Relaxed surfaces of Sc2MgGa2 (P4/mbm)

Miller indices refer to the conventional cell with roughly a = 7.2 Å, c = 3.9 Å. A slab's termination, or an adsorbate's site, needn't be the most stable one. Unless it was free, the lattice is the bulk crystal's, which may come from another functional.

A (201) slab (20 Ga, 10 Mg and 20 Sc atoms), relaxed in r2SCAN:
50
Lattice="7.1348 0 0 0 10.5809 0 0 0 26.75" pbc="T T F"
Ga 6.201 2.66 7.421
Ga 4.501 7.951 7.421
Sc 4.851 5.054 7.796
Sc 5.851 10.344 7.796
Mg 3.595 2.074 8.242
Mg 7.107 7.364 8.242
Ga 0.918 1.307 8.531
Ga 2.649 6.597 8.531
Sc 1.149 4.185 8.593
Sc 2.418 9.476 8.593
Ga 4.459 0.113 10.103
Ga 6.243 5.404 10.103
Sc 5.956 2.496 10.405
Sc 4.746 7.786 10.405
Mg 3.558 4.772 10.698
Mg 0.009 10.062 10.698
Sc 2.284 1.776 11.111
Sc 1.283 7.067 11.111
Ga 0.894 4.211 11.414
Ga 2.674 9.501 11.414
Ga 4.446 2.987 12.713
Ga 6.256 8.277 12.713
Sc 4.806 0.113 12.972
Sc 5.896 5.404 12.972
Mg 0 2.401 13.375
Mg 3.567 7.692 13.375
Sc 2.328 4.689 13.778
Sc 1.239 9.98 13.778
Ga 2.689 1.816 14.037
Ga 0.878 7.106 14.037
Ga 6.241 0.592 15.336
Ga 4.461 5.882 15.336
Sc 4.851 3.026 15.639
Sc 5.851 8.317 15.639
Mg 3.576 0.031 16.052
Mg 7.126 5.322 16.052
Sc 1.179 2.307 16.345
Sc 2.389 7.597 16.345
Ga 2.676 4.69 16.647
Ga 0.892 9.98 16.647
Sc 5.985 0.618 18.157
Ga 6.217 3.496 18.219
Sc 4.717 5.908 18.157
Ga 4.486 8.786 18.219
Mg 3.539 2.729 18.508
Mg 0.028 8.02 18.508
Sc 1.284 5.039 18.954
Sc 2.284 10.33 18.954
Ga 0.934 2.143 19.329
Ga 2.633 7.433 19.329

A (001) slab (12 Ga, 6 Mg and 12 Sc atoms), relaxed in r2SCAN with the first 10 atoms held:
30
Lattice="7.1348 0 0 0 7.1348 0 0 0 24.6669" pbc="T T F"
Sc 2.331 1.236 11.357
Sc 5.899 2.331 11.357
Sc 1.236 4.803 11.357
Sc 4.803 5.899 11.357
Mg 0 0 13.31
Ga 4.456 0.889 13.31
Ga 0.889 2.679 13.31
Mg 3.567 3.567 13.31
Ga 6.246 4.456 13.31
Ga 2.679 6.246 13.31
Sc 2.321 1.247 7.595
Sc 5.888 2.321 7.595
Sc 1.247 4.814 7.595
Sc 4.814 5.888 7.595
Ga 4.46 0.893 9.391
Ga 0.893 2.674 9.391
Ga 6.242 4.46 9.391
Ga 2.674 6.242 9.391
Mg 0 0 9.475
Mg 3.567 3.567 9.475
Sc 2.323 1.244 15.245
Sc 5.89 2.323 15.245
Sc 1.244 4.812 15.245
Sc 4.812 5.89 15.245
Mg 0 0 16.997
Ga 4.466 0.898 17.014
Ga 0.898 2.669 17.014
Mg 3.567 3.567 16.997
Ga 6.236 4.466 17.014
Ga 2.669 6.236 17.014

A (211) slab (40 Ga, 20 Mg and 40 Sc atoms), relaxed in r2SCAN:
100
Lattice="10.5809 0 0 5.7699 15.2111 0 0 0 27.2563" pbc="T T F"
Mg 1.623 0.522 7.76
Ga 9.097 7.443 8.348
Ga 11.991 15.001 8.344
Ga 4.991 3.704 8.356
Sc 11.901 7.157 8.401
Ga 7.901 11.221 8.377
Sc 14.766 14.743 8.386
Sc 6.557 6.013 8.725
Ga 10.18 2.062 8.828
Mg 9.664 4.768 8.759
Ga 3.702 5.783 8.846
Mg 12.613 12.345 8.815
Ga 6.567 13.314 8.765
Sc 9.489 13.51 8.756
Sc 2.069 3.491 8.88
Ga 13.12 9.622 8.909
Sc 4.998 10.987 8.857
Sc 7.307 2.331 9.126
Sc 10.248 9.934 9.159
Mg 4.274 1.328 9.741
Mg 7.331 8.99 9.975
Sc 1.304 0.315 10.695
Sc 4.183 7.954 10.664
Ga 9.04 0.814 10.843
Ga 7.778 4.559 10.806
Ga 11.936 8.422 10.891
Ga 10.696 12.148 10.867
Sc 9.487 6.954 11.137
Mg 15.382 13.235 11.128
Sc 12.337 14.59 11.128
Sc 4.923 4.329 11.223
Mg 12.523 5.666 11.168
Sc 7.814 11.951 11.248
Ga 2.543 2.862 11.475
Ga 6.589 6.726 11.451
Ga 5.428 10.463 11.489
Ga 9.482 14.318 11.469
Sc 10.24 3.32 11.555
Sc 13.124 10.901 11.608
Mg 7.268 2.312 12.428
Mg 10.126 9.897 12.446
Sc 4.207 1.262 13.211
Sc 7.089 8.862 13.247
Ga 1.311 1.658 13.284
Ga 10.688 5.479 13.297
Ga 4.205 9.259 13.313
Ga 13.571 13.085 13.305
Sc 9.503 0.212 13.585
Sc 7.815 5.272 13.628
Mg 4.807 6.54 13.628
Sc 12.38 7.808 13.628
Mg 7.692 14.146 13.628
Sc 10.692 12.868 13.672
Ga 5.409 3.821 13.943
Sc 2.525 4.218 14.01
Ga 9.507 7.601 13.96
Ga 8.303 11.422 13.973
Sc 5.407 11.818 14.046
Ga 12.393 15.206 13.951
Mg 10.069 3.184 14.811
Mg 12.927 10.768 14.829
Sc 7.071 2.179 15.649
Sc 9.955 9.76 15.702
Ga 4.186 2.617 15.767
Ga 3.025 6.354 15.805
Ga 7.07 10.218 15.781
Ga 5.902 13.974 15.787
Sc 1.8 1.129 16.008
Sc 4.691 8.751 16.033
Sc 10.707 6.126 16.119
Mg 7.672 7.414 16.088
Sc 13.627 13.702 16.128
Mg 10.583 15.056 16.129
Ga 9.498 0.933 16.39
Ga 8.259 4.658 16.366
Ga 11.155 12.266 16.413
Ga 12.417 8.521 16.45
Sc 5.431 5.126 16.592
Sc 8.31 12.765 16.561
Mg 2.282 4.09 17.281
Mg 5.34 11.753 17.515
Sc 9.947 3.146 18.097
Sc 12.888 10.75 18.13
Ga 7.074 3.458 18.348
Mg 7.582 0.735 18.442
Sc 4.616 2.093 18.4
Ga 5.911 7.297 18.41
Sc 7.545 9.589 18.376
Ga 10.014 11.018 18.428
Sc 3.057 7.068 18.531
Mg 10.53 8.312 18.497
Sc 5.894 14.781 18.5
Ga 8.817 14.978 18.491
Ga 1.713 1.86 18.879
Ga 11.098 5.637 18.909
Sc 8.294 5.923 18.855
Ga 4.623 9.376 18.901
Ga 13.973 13.291 18.913
Sc 11.199 13.548 18.871
Mg 7.99 12.559 19.497

A (100) slab (16 Ga, 8 Mg and 16 Sc atoms), relaxed in r2SCAN:
40
Lattice="3.9067 0 0 0 14.2695 0 0 0 29.1695" pbc="T T F"
Mg 1.953 10.738 7.531
Ga 1.953 13.448 8.331
Ga 1.953 6.377 8.373
Sc 0 1.178 8.737
Sc 0 8.356 8.767
Sc 0 11.859 9.732
Sc 0 4.774 9.765
Ga 1.953 2.705 9.994
Ga 1.953 9.753 10.165
Mg 1.953 14.264 11.017
Mg 1.953 7.12 11.076
Ga 1.953 4.46 11.872
Ga 1.953 11.606 11.911
Sc 0 2.361 12.206
Sc 0 9.511 12.295
Sc 0 5.875 13.363
Sc 0 13.032 13.362
Ga 1.953 0.882 13.667
Ga 1.953 8.027 13.697
Mg 1.953 3.556 14.558
Mg 1.953 10.714 14.612
Ga 1.953 6.242 15.473
Ga 1.953 13.387 15.503
Sc 0 1.238 15.807
Sc 0 8.395 15.807
Sc 0 4.758 16.874
Sc 0 11.908 16.963
Ga 1.953 2.664 17.259
Ga 1.953 9.81 17.298
Mg 1.953 7.149 18.094
Mg 1.953 0.006 18.152
Ga 1.953 4.517 19.005
Ga 1.953 11.565 19.175
Sc 0 2.41 19.437
Sc 0 9.495 19.405
Sc 0 5.913 20.403
Sc 0 13.092 20.432
Ga 1.953 0.821 20.838
Ga 1.953 7.893 20.797
Mg 1.953 3.531 21.638

A (310) slab (20 Ga, 10 Mg and 20 Sc atoms), relaxed in r2SCAN:
50
Lattice="3.9067 0 0 0 22.5621 0 0 0 25.0568" pbc="T T F"
Ga 1.953 20.204 7.482
Sc 0 9.428 7.777
Sc 0 13.129 7.783
Ga 1.953 1.655 7.944
Ga 1.953 7.372 7.924
Mg 1.953 4.51 7.993
Mg 1.953 15.845 7.996
Sc 0 22.094 8.42
Ga 1.953 11.27 8.459
Sc 0 18.47 8.522
Ga 1.953 13.542 9.692
Sc 0 6.409 9.794
Sc 0 2.648 9.867
Ga 1.953 0.557 10.302
Mg 1.953 9.026 10.263
Ga 1.953 17.505 10.274
Mg 1.953 20.315 10.338
Sc 0 15.378 10.592
Sc 0 11.631 10.706
Ga 1.953 4.48 10.8
Ga 1.953 6.762 11.926
Sc 0 22.208 12.143
Sc 0 18.476 12.216
Mg 1.953 2.256 12.528
Ga 1.953 10.722 12.522
Mg 1.953 13.537 12.528
Ga 1.953 16.352 12.535
Sc 0 8.598 12.841
Sc 0 4.866 12.914
Ga 1.953 20.313 13.131
Ga 1.953 0.032 14.257
Sc 0 15.443 14.351
Sc 0 11.697 14.465
Mg 1.953 6.759 14.718
Ga 1.953 3.955 14.755
Ga 1.953 9.57 14.783
Mg 1.953 18.048 14.794
Sc 0 1.865 15.19
Sc 0 20.665 15.263
Ga 1.953 13.532 15.365
Sc 0 8.604 16.535
Sc 0 4.98 16.637
Ga 1.953 15.805 16.597
Mg 1.953 0.002 17.064
Ga 1.953 2.858 17.113
Mg 1.953 11.23 17.061
Ga 1.953 19.702 17.133
Sc 0 13.946 17.274
Sc 0 17.646 17.28
Ga 1.953 6.87 17.574
